Relaxed structures from a DFT study of the reaction Si-O + CH3OH → Si-OCH3 + H-O of one molecule with one Si-O bond in amorphous SiO2

They can include metastable forms, forms that only their symmetry keeps from distorting, and reference structures, such as a clean host or a free molecule. Many lattices were held, and may come from another functional. Learned potentials proposed many of the starting structures, and made any amorphous part.

A cell of the film after the reaction (1 C, 4 H, 73 O and 36 Si atoms), relaxed in r2SCAN+rVV10:
114
Lattice="11.5768 0.2785 -0.1733 0.2785 11.6497 -0.3982 -0.1733 -0.3982 12.0152" pbc="T T T"
O 2.96 7.346 -0.075
Si 5.349 3.439 -0.038
Si 1.382 6.957 0.035
O 5.24 8.8 -0.041
O 0.376 8.249 0.116
Si 11.152 0.399 0.315
Si 0.402 3.018 0.654
O 4.195 4.31 0.729
Si 3.902 8.37 0.773
O 10.865 10.83 0.816
O 2.979 9.72 0.861
H 6.958 10.55 0.929
H 7.457 0.482 1.031
O 11.415 1.852 0.959
O 9.445 8.511 0.952
Si 10.926 9.222 0.997
O 6.263 2.753 1.104
O 11.007 4.429 1.075
O 1.895 3.118 1.254
C 7.252 11.497 1.383
O 1.274 6.239 1.462
Si 3.238 3.704 1.911
O 7.144 7.484 2.008
Si 8.752 7.612 2.142
O 9.412 6.142 2.159
O 4.458 7.738 2.159
H 7.943 11.308 2.211
O 5.776 0.478 2.286
Si 5.66 2.083 2.458
Si 10.526 5.029 2.486
O 11.405 9.039 2.539
H 4.053 11.45 2.506
O 4.085 2.494 2.597
O 2.829 4.837 3.003
Si 1.605 5.91 2.996
Si 5.88 7.882 2.963
O 9.941 3.823 3.348
O 6.073 9.435 3.356
O 3.931 11.098 3.396
O 0.199 5.312 3.539
O 9.09 8.337 3.564
O 6.469 2.677 3.706
O 1.966 7.21 3.865
Si 10.456 9.157 3.862
Si 5.224 10.537 4.179
O 10.051 10.685 4.162
O 5.877 6.958 4.284
O 9.443 1.683 4.605
Si 9.608 3.284 4.808
O 11.33 8.452 5.016
O 5.976 0.028 5.065
Si 6.667 3.376 5.14
O 8.181 3.933 5.226
Si 1.362 7.962 5.17
O 2.026 9.425 5.286
O 5.627 4.584 5.372
Si 9.577 0.335 5.481
O 4.62 9.818 5.509
Si 5.737 6.174 5.687
O 10.713 3.685 5.948
Si 3.185 10.085 6.19
O 6.499 2.271 6.302
O 8.231 0.206 6.386
O 10.886 0.506 6.406
Si 6.671 0.671 6.356
O 4.393 6.672 6.444
O 1.724 7.027 6.422
O 7.048 6.387 6.628
O 2.654 0.016 6.783
Si 2.975 6.387 7.19
O 2.725 4.807 7.306
Si 10.412 3.926 7.547
O 9.242 5.017 7.547
O 3.141 9.414 7.647
O 5.946 0.198 7.721
O 3.317 2.344 7.76
Si 11.001 1.102 7.902
Si 8.029 6.006 7.864
Si 2.515 0.982 8.059
O 10.054 2.421 8.095
O 7.248 9.639 8.301
O 0.948 1.269 8.351
Si 3.309 3.806 8.426
O 8.663 7.391 8.421
O 10.809 11.538 8.45
Si 6.849 11.174 8.64
O 0.004 4.199 8.701
O 2.976 7.038 8.682
O 4.789 4.3 8.822
O 7.212 5.232 9.016
Si 3.379 8.58 8.986
Si 8.186 8.691 9.231
O 3.142 0.325 9.389
O 4.947 8.614 9.363
O 7.953 0.258 9.466
Si 9.634 11.233 9.502
O 2.374 3.816 9.748
O 9.438 9.619 9.697
Si 5.871 4.938 9.83
O 5.814 11.315 9.867
Si 0.825 4.118 10.101
O 2.536 9.2 10.21
O 5.385 6.313 10.5
O 7.282 8.226 10.506
Si 4.148 0.407 10.64
Si 5.706 7.886 10.59
O 0.751 5.55 10.877
O 6.138 3.915 11.044
O 4.436 1.929 11.061
O 0.285 2.912 11.064
O 9.808 0.274 11.267
Si 2.518 10.175 11.508
O 1.086 10.889 11.485
O 3.703 11.278 11.454

A cell of the film with the gas or its products, at a minimum along the reaction's path (1 C, 4 H, 73 O and 36 Si atoms), relaxed in r2SCAN+rVV10:
114
Lattice="11.7281 0.0129 -0.0083 0.0129 11.4017 0.174 -0.0083 0.174 11.5722" pbc="T T T"
Si 3.51 1.891 0.242
Si 11.582 8.838 0.248
O 2.546 0.605 0.307
O 3.77 5.355 0.322
Si 2.432 10.396 0.265
Si 5.371 5.442 0.448
O 0.877 10.033 0.568
O 8.815 6.439 0.92
O 7.976 11.185 0.935
O 11.442 3.325 1.069
O 3.327 9.556 1.333
O 10.922 8.068 1.526
O 5.952 9.495 1.529
O 3.992 2.541 1.659
Si 7.444 10.01 1.912
O 5.565 5.73 2.038
Si 9.439 7.517 1.956
O 8.449 8.774 2.061
O 4.504 0.114 2.293
Si 4.579 9.929 2.282
Si 0.205 3.703 2.559
Si 4.677 1.606 2.797
O 1.758 3.327 2.754
O 0.03 5.291 2.92
O 6.269 1.832 3.015
O 8.878 1.37 3.393
O 9.588 6.721 3.363
O 7.29 10.708 3.366
O 11.021 2.845 3.55
Si 5.076 5.64 3.587
Si 7.383 0.829 3.677
O 3.943 4.505 3.785
O 4.515 9.385 3.785
Si 2.857 3.322 3.953
Si 10.928 6.103 4.048
O 3.751 1.956 4.082
O 8.538 3.823 4.089
Si 9.592 2.587 4.196
O 4.418 6.93 4.304
O 6.46 5.406 4.381
O 11.601 7.386 4.795
Si 4.239 8.374 4.996
Si 7.487 4.464 5.145
O 7.108 0.791 5.259
O 1.956 3.404 5.291
O 10.657 5.037 5.258
O 2.736 8.65 5.551
O 9.8 2.241 5.759
O 6.608 3.31 5.859
O 9.677 8.931 5.951
Si 10.991 8.001 6.181
O 8.302 5.265 6.312
O 5.218 8.595 6.275
Si 6.722 1.811 6.439
Si 9.889 5.344 6.668
H 6.077 6.237 6.669
Si 2.098 3.746 6.847
H 4.969 4.85 6.883
O 2.16 5.368 6.92
O 0.475 8.765 6.918
O 9.545 11.243 6.906
O 5.316 1.347 7.031
Si 2.086 8.865 7.019
Si 9.425 1.386 7.082
O 10.39 6.806 7.105
O 7.307 9.829 7.104
Si 8.925 9.784 7.111
O 3.446 3.126 7.443
C 5.411 5.726 7.364
O 7.915 1.771 7.539
H 4.631 6.432 7.628
Si 5.939 9.123 7.632
O 0.875 3.205 7.74
O 2.47 10.271 7.716
O 10.212 4.322 7.861
O 2.718 7.709 7.99
O 10.478 1.75 8.239
Si 4.417 2.078 8.156
H 6.919 4.961 8.337
Si 2.214 6.209 8.292
Si 11.184 3.182 8.476
O 4.959 10.099 8.49
O 6.08 5.386 8.567
O 9.373 9.201 8.559
O 6.354 7.948 8.664
O 3.553 0.903 8.849
O 0.722 6.312 8.897
Si 3.5 10.689 8.905
O 5.435 2.878 9.124
O 3.089 5.396 9.386
O 8.097 6.226 9.97
O 8.613 11.251 10.038
O 11.333 3.358 10.067
Si 6.974 7.414 10.06
Si 9.006 9.669 10.061
O 2.936 10.181 10.341
Si 0.39 6.482 10.463
Si 5.987 2.764 10.645
O 10.567 6.288 10.633
O 7.793 8.743 10.63
O 7.432 2.072 10.713
O 2.806 3.242 10.942
Si 2.728 4.858 10.882
O 0.752 7.968 10.969
O 10.317 9.555 10.979
Si 8.453 0.891 11.106
Si 9.135 5.806 11.132
O 4.96 1.649 11.239
O 5.912 6.889 11.171
O 1.263 5.4 11.288
Si 10.449 3.157 11.416
O 5.984 4.196 11.444
O 9.207 4.215 11.4
O 9.838 1.655 11.492

A cell of the film after the reaction (1 C, 4 H, 73 O and 36 Si atoms), relaxed in r2SCAN+rVV10:
114
Lattice="11.7281 0.0129 -0.0083 0.0129 11.4017 0.174 -0.0083 0.174 11.5722" pbc="T T T"
O 2.44 0.643 0.125
Si 3.438 1.91 0.141
O 5.909 3.957 0.075
Si 11.461 8.819 0.23
O 3.739 5.414 0.297
O 0.779 10.034 0.428
Si 5.342 5.444 0.479
O 9.717 3.87 0.619
O 8.691 6.344 0.843
O 0.244 2.867 1.028
O 8.084 11.039 0.985
O 3.257 9.561 1.081
O 5.867 9.585 1.377
O 10.728 8.117 1.511
O 3.789 2.483 1.623
Si 9.286 7.425 1.904
Si 7.356 9.943 1.918
O 5.489 5.833 2.052
O 8.204 8.596 2.084
Si 4.453 9.899 2.114
O 4.266 0.045 2.283
Si 0.279 3.581 2.502
Si 4.528 1.544 2.725
O 11.687 5.207 2.697
O 6.138 1.736 2.84
O 1.768 3.381 3.031
O 8.72 1.35 3.327
O 10.913 2.77 3.342
O 9.514 6.582 3.271
O 7.168 10.649 3.366
Si 7.231 0.799 3.617
Si 5.055 5.67 3.619
O 4.42 9.195 3.552
O 4.081 4.403 3.845
O 8.501 3.87 3.908
Si 10.917 6.025 3.881
Si 9.495 2.586 4.036
O 3.751 1.885 4.1
Si 2.938 3.296 4.124
O 6.486 5.584 4.372
O 4.238 6.851 4.367
O 11.517 7.385 4.587
Si 4.115 8.37 4.893
Si 7.526 4.553 5.013
O 10.768 4.975 5.129
O 6.895 0.837 5.194
O 2.647 8.801 5.434
O 2.156 3.349 5.525
O 9.729 2.268 5.605
O 6.613 3.412 5.703
O 9.531 8.893 5.824
Si 10.907 8.02 5.972
O 8.421 5.274 6.155
O 5.115 8.623 6.153
Si 6.656 1.939 6.348
Si 9.994 5.315 6.536
O 0.337 8.898 6.666
O 9.353 11.264 6.727
Si 9.369 1.413 6.933
O 10.462 6.798 6.94
Si 1.93 9.04 6.871
O 5.249 1.641 7.023
Si 2.155 3.865 7.03
O 2.037 5.484 6.964
Si 8.822 9.773 6.997
H 6.12 6.207 7.067
O 7.202 9.71 7.149
O 7.879 1.854 7.416
Si 5.679 9.275 7.53
O 2.239 10.48 7.555
O 3.562 3.523 7.724
O 10.31 4.322 7.755
O 0.96 3.216 7.902
H 6.721 4.73 7.879
O 2.527 7.902 7.888
C 6.312 5.724 8.027
O 10.48 1.734 8.058
O 4.757 10.48 8.087
Si 4.45 2.3 8.252
Si 2.087 6.408 8.288
O 9.405 9.288 8.43
Si 11.175 3.146 8.454
H 5.38 5.645 8.595
Si 3.319 10.928 8.698
O 3.446 1.13 8.778
O 7.312 6.498 8.758
O 5.599 8.3 8.835
O 0.604 6.419 8.92
O 5.564 2.947 9.248
O 3.037 5.677 9.393
H 7.966 5.411 9.576
Si 6.641 7.566 9.828
Si 8.958 9.646 9.933
O 8.522 11.218 10.044
O 11.183 3.267 10.063
O 2.806 10.301 10.115
O 8.211 4.788 10.312
O 7.756 8.621 10.364
Si 0.26 6.411 10.492
O 10.445 6.111 10.652
Si 6.035 2.74 10.794
O 2.89 3.321 10.796
Si 2.715 4.938 10.82
O 10.227 9.479 10.889
O 7.464 2.022 10.955
O 5.962 6.769 11.069
O 0.627 7.862 11.082
Si 8.496 0.8 11.178
O 1.199 5.315 11.23
O 4.926 1.627 11.256
Si 9.221 5.37 11.404
O 9.944 1.466 11.525
Si 10.702 2.906 11.573
Si 2.314 10.608 11.643

A cell of the film with the gas or its products, at a minimum along the reaction's path (1 C, 4 H, 73 O and 36 Si atoms), relaxed in r2SCAN+rVV10:
114
Lattice="11.3752 -0.1831 0.0838 -0.1831 11.777 0.3769 0.0838 0.3769 11.9592" pbc="T T T"
O 2.495 0.178 0.164
Si 6.659 1.835 0.278
Si 3.012 10.494 0.431
Si 1.917 1.612 0.647
O 10.989 10.741 0.676
O 7.845 2.489 1.135
O 5.386 1.645 1.259
Si 4.028 5.627 1.318
O 0.467 1.666 1.36
O 4.607 4.143 1.558
O 2.904 2.2 1.784
Si 9.763 5.718 1.762
O 5.144 6.611 1.933
O 3.524 10.035 1.875
O 2.596 5.83 2.03
Si 4.419 2.639 2.098
O -0.042 5.819 2.083
O 9.153 9.688 2.057
Si 10.66 10.25 2.187
O 8.997 4.436 2.373
O 9.119 7.041 2.373
O 6.889 8.45 2.549
Si 8.446 2.936 2.554
O 0.282 9.261 2.611
Si 11.074 1.246 2.839
Si 8.486 8.435 2.799
O 9.616 1.887 2.855
Si 1.3 5.894 2.979
Si 5.706 7.508 3.126
O 10.767 11.412 3.318
Si 3.779 9.813 3.429
O 4.759 2.599 3.689
O 4.51 8.403 3.718
O 7.363 2.837 3.755
O 1.357 7.253 3.877
O 0.481 2.121 3.993
O 1.375 4.63 4.005
Si 1.017 8.84 3.997
O 4.737 11.004 3.95
O 2.362 9.724 4.2
O 6.267 6.605 4.342
O 8.85 8.623 4.353
Si 6.071 2.398 4.638
Si 0.441 3.545 4.762
O 10.324 3.993 4.947
O 7.183 10.488 5.051
O 6.103 0.879 5.175
O 8.615 6.008 5.285
O 0.105 9.12 5.277
Si 5.701 11.096 5.25
Si 8.148 9.331 5.613
H 3.999 4.725 5.7
Si 7.166 6.644 5.685
H 3.061 6.844 5.915
O 6.026 3.273 6
Si 9.502 4.875 6.026
O 0.953 3.279 6.268
O 7.3 8.132 6.316
O 5.029 10.177 6.392
C 3.527 5.047 6.629
O 9.312 9.903 6.564
H 2.511 4.675 6.703
O 3.521 6.487 6.692
O 8.471 3.901 6.811
O 6.524 5.699 6.82
Si 10.855 9.429 6.761
O 10.524 5.589 7.04
Si 6.884 4.134 7.067
O 2.88 11.295 7.217
O 0.27 10.88 7.266
O 2.914 8.695 7.38
H 4.109 4.71 7.485
Si 3.839 10.022 7.46
Si 0.666 2.588 7.682
O 10.88 8.168 7.761
O 1.604 1.306 7.896
O 10.493 1.882 7.911
O 1.354 6.506 8.021
Si 11.139 6.617 8.13
Si 1.523 11.494 8.078
Si 2.668 7.412 8.393
O 6.579 3.836 8.613
O 0.953 3.624 8.898
O 4.487 10.01 8.915
O 3.977 6.745 9.113
Si 10.063 1.227 9.332
O 8.484 0.931 9.457
O 10.366 6.402 9.531
O 1.727 10.746 9.492
O 1.987 8.149 9.75
O 10.671 11.613 9.972
Si 6.934 4.436 10.084
O 6.605 10.674 10.168
O 8.539 4.671 10.281
O 6.16 5.845 10.316
Si 5.188 9.938 10.339
Si 0.488 3.408 10.448
Si 1.389 9.456 10.421
O 10.619 2.172 10.528
Si 4.871 6.831 10.455
Si 9.893 5.459 10.746
O 5.34 8.37 10.747
O 11.149 9.229 10.8
Si 7.649 11.638 10.892
O 6.4 3.272 11.071
O 11.19 4.553 11.125
Si 10.411 10.61 11.226
O 1.781 2.929 11.299
O 8.807 10.624 11.413
O 4.371 10.845 11.403
O 7.163 0.749 11.689
O 3.978 6.315 11.707
O 2.072 9.74 11.863
O 9.607 6.238 12.127

A cell of the film with the gas or its products, at a minimum along the reaction's path (1 C, 4 H, 73 O and 36 Si atoms), relaxed in r2SCAN+rVV10:
114
Lattice="11.3752 -0.1831 0.0838 -0.1831 11.777 0.3769 0.0838 0.3769 11.9592" pbc="T T T"
Si 6.615 1.886 0.298
O 2.517 0.179 0.369
Si 3.021 10.5 0.566
O 10.948 10.866 0.703
Si 1.873 1.615 0.757
O 7.81 2.432 1.217
O 5.326 1.673 1.258
Si 4.007 5.617 1.376
O 0.443 1.667 1.499
O 4.652 4.175 1.703
O 2.861 2.308 1.828
Si 9.7 5.639 1.806
O 2.512 5.78 1.948
O 5.06 6.687 1.941
O 9.198 9.623 1.99
O 3.579 9.952 1.962
Si 4.394 2.654 2.149
O 11.273 5.448 2.121
Si 10.655 10.278 2.195
O 9.2 7.017 2.431
O 6.923 8.407 2.418
O 8.852 4.437 2.476
Si 8.369 2.912 2.646
O 0.346 9.342 2.592
Si 8.499 8.407 2.76
Si 1.238 5.796 2.929
Si 11.017 1.227 2.954
O 9.589 1.93 2.963
Si 5.775 7.487 3.114
O 10.648 11.398 3.372
Si 3.814 9.737 3.526
O 4.687 2.512 3.745
O 7.281 2.763 3.838
O 1.188 7.175 3.784
O 4.691 8.424 3.844
O 1.329 4.522 3.943
Si 0.992 8.771 3.972
O 0.433 2.025 4.145
O 4.644 11.006 4.087
O 6.514 6.588 4.231
O 8.791 8.671 4.318
O 2.393 9.531 4.258
H 3.662 4.415 4.467
O 3.997 5.32 4.534
Si 5.983 2.355 4.726
Si 0.453 3.497 4.83
O 10.338 3.937 5.067
O 7.134 10.514 5.109
O 0.068 9.102 5.238
O 6.011 0.855 5.323
O 8.745 6.044 5.445
Si 5.641 11.073 5.363
Si 8.105 9.334 5.607
Si 7.24 6.631 5.669
C 3.54 5.864 5.772
H 2.452 5.988 5.781
H 4.006 6.845 5.875
O 5.899 3.269 6.058
Si 9.513 4.806 6.148
O 1.077 3.325 6.312
O 7.268 8.125 6.3
O 5.027 10.097 6.5
H 3.835 5.236 6.622
O 9.284 9.847 6.571
Si 10.82 9.351 6.739
O 8.385 3.854 6.815
O 6.503 5.702 6.76
Si 6.804 4.139 7.074
O 10.541 5.396 7.243
O 2.789 11.098 7.212
O 0.205 10.783 7.322
O 2.983 8.483 7.483
Si 3.809 9.894 7.526
Si 0.727 2.573 7.687
O 10.874 8.05 7.689
O 1.608 1.238 7.828
O 10.529 1.908 7.884
Si 1.469 11.418 8.089
O 1.38 6.473 8.158
Si 11.143 6.548 8.204
O 6.513 3.877 8.632
Si 2.567 7.445 8.679
O 1.013 3.542 8.954
O 4.371 9.994 9.015
O 3.917 6.712 9.19
Si 10.023 1.262 9.285
O 8.438 0.949 9.369
O 1.672 10.745 9.547
O 10.383 6.47 9.629
O 1.897 8.178 9.962
O 10.633 11.655 9.977
Si 6.934 4.482 10.08
O 8.551 4.671 10.213
O 6.542 10.695 10.17
O 6.208 5.919 10.293
Si 5.139 9.946 10.409
O 10.525 2.208 10.507
Si 0.452 3.372 10.474
Si 4.877 6.82 10.506
Si 1.311 9.538 10.563
Si 9.876 5.447 10.771
O 5.289 8.374 10.806
Si 7.585 11.703 10.845
O 11.075 9.304 10.904
O 6.398 3.386 11.139
O 11.189 4.55 11.117
Si 10.347 10.711 11.272
O 1.695 2.844 11.363
O 8.744 10.731 11.431
O 4.345 10.851 11.491
O 7.085 0.837 11.61
O 4.023 6.226 11.74
O 2.017 9.817 11.982
O 9.499 6.137 12.175

A cell of the film with the gas or its products, at a minimum along the reaction's path (1 C, 4 H, 73 O and 36 Si atoms), relaxed in r2SCAN+rVV10:
114
Lattice="11.3752 -0.1831 0.0838 -0.1831 11.777 0.3769 0.0838 0.3769 11.9592" pbc="T T T"
O 2.511 0.241 0.308
O 9.409 5.902 0.311
Si 6.58 1.769 0.44
Si 2.968 10.531 0.51
Si 1.86 1.644 0.817
O 10.909 10.765 0.916
Si 3.831 5.606 1.074
O 4.771 6.912 1.237
O 7.852 2.209 1.309
O 5.313 1.703 1.44
O 4.595 4.256 1.529
O 0.46 1.616 1.618
O 7.102 8.19 1.783
O 2.855 2.352 1.875
Si 9.712 5.607 1.885
O 2.485 5.723 1.943
O 3.545 10.039 1.91
Si 4.372 2.795 2.182
O 11.283 5.347 2.182
O 8.875 4.333 2.403
Si 5.819 7.363 2.366
O 9.286 9.549 2.432
Si 10.735 10.231 2.443
Si 8.387 2.83 2.693
O 9.325 6.947 2.68
Si 8.405 8.257 2.754
O 0.533 9.379 2.752
Si 1.248 5.737 2.968
O 6.406 6 2.999
Si 11.052 1.216 3.092
O 9.598 1.865 3.092
O 4.993 8.337 3.365
Si 4.044 9.637 3.366
O 10.764 11.385 3.585
O 4.695 2.831 3.781
O 1.27 7.116 3.806
O 7.298 2.766 3.896
O 4.889 10.896 3.933
H 6.251 5.943 3.964
Si 1.24 8.708 4.049
O 1.389 4.54 4.067
O 0.419 2.102 4.263
O 7.894 8.423 4.274
O 2.732 9.297 4.258
Si 5.954 2.478 4.761
Si 0.391 3.588 4.915
H 4.081 5.415 4.894
O 10.296 4.13 4.998
O 5.812 0.942 5.27
O 5.731 6.561 5.342
O 0.427 9.025 5.392
Si 5.603 11.131 5.364
O 8.346 5.973 5.492
H 3.742 7.054 5.529
O 7.128 10.62 5.458
C 4.378 6.173 5.626
Si 7.952 9.257 5.65
O 5.97 3.391 6.122
Si 9.374 4.862 6.109
O 9.423 9.704 6.08
Si 7.054 6.642 6.266
O 4.82 10.134 6.369
O 0.817 3.404 6.461
H 4.298 5.756 6.632
O 7.362 8.167 6.725
Si 10.869 9.357 6.677
O 8.459 3.743 6.852
O 10.324 5.6 7.178
O 2.662 11.177 7.224
Si 6.918 4.005 7.299
O 0.057 10.876 7.303
O 6.742 5.629 7.486
O 2.843 8.565 7.47
Si 3.687 9.964 7.486
Si 0.543 2.589 7.817
O 10.739 8.183 7.778
O 1.471 1.278 7.901
O 10.378 1.857 8.091
O 1.21 6.542 8.081
Si 1.336 11.463 8.101
Si 10.978 6.644 8.21
Si 2.428 7.466 8.605
O 6.643 3.511 8.803
O 4.406 10.074 8.908
O 3.774 6.635 8.958
O 0.85 3.566 9.07
Si 9.924 1.23 9.518
O 1.543 10.703 9.514
O 8.359 0.835 9.605
O 10.272 6.492 9.656
O 1.844 8.165 9.957
Si 6.869 4.355 10.191
O 5.967 5.709 10.247
O 10.584 11.661 10.238
Si 4.661 6.669 10.328
Si 5.063 9.841 10.346
O 6.545 10.483 10.32
O 8.441 4.748 10.38
Si 0.328 3.419 10.606
O 5.081 8.23 10.61
Si 1.226 9.518 10.569
O 10.405 2.243 10.694
Si 9.786 5.533 10.865
O 11.006 9.266 11.001
Si 7.501 11.552 11.043
O 11.082 4.616 11.218
O 6.396 3.297 11.306
O 3.652 6.026 11.438
O 4.254 10.77 11.4
O 1.595 2.924 11.475
Si 10.297 10.653 11.482
O 8.696 10.653 11.69
O 6.905 0.679 11.759
O 1.937 9.852 11.973

A cell of the film after the reaction (1 C, 4 H, 73 O and 36 Si atoms), relaxed in r2SCAN+rVV10:
114
Lattice="11.3752 -0.1831 0.0838 -0.1831 11.777 0.3769 0.0838 0.3769 11.9592" pbc="T T T"
O 2.5 0.285 0.282
O 9.435 5.984 0.285
Si 6.557 1.796 0.418
Si 2.971 10.577 0.515
Si 1.846 1.683 0.8
O 10.936 10.839 0.908
Si 3.876 5.605 1.12
O 7.82 2.293 1.269
O 4.883 6.843 1.323
O 5.302 1.687 1.43
O 4.624 4.238 1.543
O 0.455 1.665 1.616
Si 9.76 5.647 1.846
O 7.175 8.149 1.842
O 2.847 2.378 1.861
O 3.531 10.112 1.931
O -0.049 5.539 2.044
O 2.543 5.752 2.005
Si 4.371 2.779 2.186
O 8.874 4.399 2.362
O 9.347 9.572 2.391
Si 10.773 10.303 2.435
Si 5.89 7.352 2.459
Si 8.371 2.895 2.652
O 9.395 6.958 2.706
Si 8.493 8.287 2.771
O 0.589 9.483 2.762
O 9.575 1.921 3.04
Si 1.258 5.781 2.967
Si 11.03 1.279 3.08
O 6.396 5.993 3.173
O 5.041 8.411 3.329
Si 4.065 9.681 3.369
O 10.742 11.449 3.583
O 4.688 2.798 3.785
H 7.148 5.939 3.785
O 1.222 7.177 3.772
O 7.293 2.842 3.863
O 4.891 10.943 3.957
O 1.359 4.606 4.089
Si 1.259 8.762 4.053
O 0.363 2.181 4.26
O 8.016 8.462 4.295
O 2.769 9.297 4.268
H 4.445 5.514 4.662
Si 5.971 2.505 4.752
Si 0.332 3.667 4.911
O 10.241 4.226 4.959
O 5.884 0.971 5.273
H 3.529 6.902 5.321
O 8.145 5.96 5.389
O 0.447 9.079 5.4
O 7.153 10.628 5.442
Si 5.635 11.158 5.376
C 4.369 6.225 5.49
O 5.547 7.03 5.562
Si 8.027 9.304 5.67
Si 9.299 4.977 6.044
O 5.994 3.421 6.107
O 9.473 9.827 6.096
Si 6.95 6.746 6.274
H 4.213 5.679 6.426
O 4.863 10.181 6.404
O 0.739 3.482 6.46
Si 10.915 9.458 6.688
O 7.506 8.196 6.755
O 8.476 3.853 6.88
O 10.232 5.854 7.023
Si 6.913 4.066 7.287
O 0.117 10.984 7.277
O 2.718 11.234 7.255
O 6.675 5.677 7.455
O 2.851 8.603 7.462
Si 3.715 9.992 7.499
Si 0.523 2.637 7.807
O 10.783 8.323 7.832
O 1.506 1.363 7.889
O 1.169 6.598 8.043
O 10.374 1.866 8.074
Si 1.384 11.544 8.108
Si 10.943 6.748 8.162
Si 2.401 7.505 8.586
O 6.646 3.559 8.788
O 4.41 10.074 8.934
O 3.726 6.662 8.988
O 0.811 3.619 9.06
Si 9.913 1.257 9.504
O 1.551 10.775 9.523
O 8.352 0.842 9.583
O 10.221 6.502 9.588
O 1.814 8.214 9.932
Si 6.836 4.388 10.188
O 5.929 5.735 10.241
O 10.589 11.705 10.237
Si 4.627 6.699 10.349
O 6.556 10.483 10.342
O 8.4 4.796 10.416
Si 5.066 9.86 10.373
Si 0.296 3.463 10.594
Si 1.232 9.572 10.562
O 10.371 2.288 10.675
O 5.058 8.252 10.654
Si 9.762 5.584 10.839
O 11.016 9.317 11.012
Si 7.507 11.571 11.04
O 11.051 4.662 11.202
O 6.341 3.308 11.275
O 4.273 10.811 11.421
O 1.564 2.964 11.463
O 3.652 6.07 11.495
Si 10.31 10.706 11.488
O 8.711 10.696 11.702
O 6.918 0.708 11.751
O 1.957 9.884 11.966

A cell of the film with the gas or its products, at a minimum along the reaction's path (1 C, 4 H, 73 O and 36 Si atoms), relaxed in r2SCAN+rVV10:
114
Lattice="11.5768 0.2785 -0.1733 0.2785 11.6497 -0.3982 -0.1733 -0.3982 12.0152" pbc="T T T"
O 3.524 0.107 0.045
O 2.851 7.334 -0.029
O 5.146 8.814 0.02
H 9.15 2.963 0.07
Si 1.244 7.046 0.102
Si 5.199 3.181 0.217
O 0.292 8.371 0.204
Si 11.208 0.407 0.319
H 7.764 1.975 0.559
Si 0.342 3.106 0.708
Si 3.821 8.338 0.828
O 11.568 1.853 0.937
C 8.524 2.674 0.919
H 7.645 4.412 0.868
O 2.901 9.686 0.902
O 10.873 10.943 0.917
O 4.271 4.253 1.016
O 9.376 8.632 1.064
Si 10.859 9.337 1.111
O 1.842 3.382 1.213
O 10.932 4.44 1.222
O 5.607 2.028 1.303
O 1.102 6.363 1.539
O 7.96 3.819 1.562
H 9.133 2.167 1.668
Si 3.104 3.844 2.087
O 7.092 7.507 2.083
O 9.391 6.252 2.233
O 4.391 7.697 2.21
Si 8.694 7.699 2.236
Si 10.455 5.107 2.602
O 11.307 9.165 2.665
Si 5.063 1.812 2.836
O 3.649 2.599 2.962
Si 5.81 7.903 3.016
O 2.73 5.06 3.083
Si 1.48 6.094 3.073
O 4.786 0.268 3.252
O 5.964 9.484 3.293
O 9.95 3.91 3.513
O 0.113 5.453 3.647
O 9.002 8.412 3.673
O 6.142 2.503 3.813
O 1.848 7.431 3.891
Si 10.361 9.235 3.992
Si 5.433 10.821 3.999
O 5.855 7.036 4.386
O 9.94 10.74 4.363
O 9.36 1.71 4.659
Si 9.472 3.313 4.891
O 6.61 11.483 4.864
O 4.262 10.373 5.018
O 11.249 8.545 5.145
Si 6.477 3.322 5.157
O 7.987 3.891 5.182
O 5.475 4.577 5.34
Si 1.26 7.953 5.314
Si 9.563 0.434 5.621
Si 5.599 6.152 5.726
O 2.016 9.303 5.747
O 10.516 3.701 6.088
O 1.525 6.739 6.336
Si 3.237 10.22 6.251
O 6.356 2.263 6.384
O 4.208 6.682 6.364
Si 6.735 0.701 6.547
O 10.913 0.666 6.474
O 8.327 0.419 6.689
O 6.787 6.271 6.835
O 2.458 0.063 6.998
Si 2.84 6.373 7.184
O 2.779 4.818 7.536
O 3.822 9.559 7.624
Si 10.227 3.939 7.678
O 8.989 4.947 7.664
O 5.933 0.206 7.858
Si 10.892 1.146 8.021
O 3.226 2.359 8.062
Si 7.801 5.933 8.057
Si 2.359 1.019 8.283
O 9.926 2.441 8.265
O 10.65 11.502 8.431
O 2.769 7.294 8.515
O 8.461 7.333 8.545
O 7.117 9.615 8.502
O 0.806 1.344 8.583
O 11.4 4.574 8.604
Si 3.234 3.831 8.719
Si 6.747 11.16 8.808
Si 3.592 8.621 8.935
O 4.675 4.282 9.267
O 7.096 5.146 9.288
O 5.043 8.112 9.423
Si 8.086 8.651 9.386
O 2.94 0.27 9.576
Si 9.564 11.195 9.579
O 7.843 0.221 9.689
O 9.372 9.577 9.77
O 2.181 3.919 9.933
O 5.644 11.305 9.972
Si 0.62 4.227 10.191
Si 5.858 4.771 10.24
O 2.82 9.316 10.179
O 7.283 8.166 10.72
Si 4 0.422 10.771
Si 5.739 7.7 10.821
O 0.539 5.666 10.953
O 4.224 1.986 11.069
O 0.057 3.02 11.13
O 5.538 6.116 11.074
O 9.855 0.269 11.282
O 6.143 3.626 11.377
O 1.06 10.766 11.424
Si 2.542 10.164 11.546
